Relaxed structures: CaI2 on ZrSe3

In the stack, the two sheets are strained by up to about 3% to share a cell.

The stack (Ca10I20Se54Zr18), relaxed in r2SCAN+rVV10:
102
Lattice="12.2028 0 0 5.2558 14.7003 0 0 0 27.4761" pbc="T T F"
Se 6.599 1.148 6.969
Se 2.26 1.624 6.989
Se 9.895 2.783 6.969
Se 5.556 3.256 6.988
Se 13.191 4.416 6.972
Se 8.853 4.891 6.989
Se 4.285 6.048 6.971
Se 12.146 6.522 6.991
Se 7.58 7.683 6.971
Se 3.24 8.155 6.99
Se 10.874 9.313 6.968
Se 6.535 9.789 6.991
Se 14.171 10.948 6.967
Se 9.833 11.422 6.988
Se 5.264 12.582 6.97
Se 13.127 13.055 6.988
Se 8.561 14.217 6.969
Se 16.422 14.689 6.987
Zr 4.433 1.378 8.635
Zr 7.729 3.011 8.633
Zr 11.025 4.644 8.637
Zr 14.322 6.276 8.637
Zr 5.414 7.911 8.636
Zr 8.71 9.543 8.635
Zr 12.006 11.176 8.631
Zr 15.3 12.811 8.634
Zr 6.393 14.445 8.634
Se 8.886 0.564 9.594
Se 12.184 2.194 9.602
Se 3.275 3.825 9.604
Se 6.571 5.46 9.601
Se 9.869 7.09 9.599
Se 13.163 8.728 9.597
Se 4.254 10.361 9.594
Se 7.552 11.989 9.59
Se 10.846 13.627 9.589
Se 2.787 0.557 10.643
Se 6.082 2.195 10.644
Se 9.378 3.824 10.646
Se 12.676 5.455 10.646
Se 3.768 7.09 10.645
Se 7.066 8.721 10.644
Se 10.362 10.354 10.643
Se 13.653 11.991 10.64
Se 16.95 13.626 10.641
Zr 10.532 1.378 11.607
Zr 1.629 3.004 11.617
Zr 4.923 4.642 11.614
Zr 8.225 6.269 11.609
Zr 11.524 7.903 11.606
Zr 14.813 9.545 11.606
Zr 5.909 11.167 11.6
Zr 9.202 12.8 11.595
Zr 12.489 14.449 11.597
Se 13.708 7.662 13.238
Se 9.358 8.144 13.249
Se 4.786 9.292 13.24
Se 11.381 12.566 13.232
Se 7.025 13.047 13.216
Se 14.666 14.183 13.205
Se 0.497 1.126 13.265
Se 8.372 1.592 13.302
Se 3.8 2.762 13.273
Se 11.666 3.238 13.278
Se 7.089 4.392 13.261
Se 2.757 4.869 13.286
Se 10.396 6.033 13.272
Se 6.064 6.509 13.273
Se 12.651 9.763 13.29
Se 8.075 10.942 13.282
Se 15.952 11.404 13.275
Se 10.314 14.663 13.256
I 9.052 4.097 16.935
I 4.687 5.563 16.944
I 12.525 7.034 16.949
I 5.565 1.167 16.959
I 1.211 2.633 16.952
I 8.164 8.508 16.958
I 3.812 9.973 16.977
I 11.671 11.443 16.971
I 7.326 12.917 16.988
I 15.179 14.391 16.976
Ca 0.315 0.176 18.707
Ca 8.158 1.647 18.699
Ca 3.801 3.113 18.698
Ca 11.647 4.579 18.694
Ca 7.295 6.046 18.694
Ca 2.936 7.514 18.7
Ca 10.781 8.988 18.701
Ca 6.426 10.457 18.709
Ca 14.275 11.93 18.708
Ca 9.929 13.403 18.707
I 2.916 0.655 20.443
I 10.761 2.125 20.441
I 6.406 3.596 20.441
I 2.048 5.063 20.441
I 9.895 6.531 20.44
I 5.541 7.998 20.442
I 13.387 9.469 20.442
I 9.034 10.941 20.444
I 4.677 12.413 20.444
I 12.526 13.885 20.443
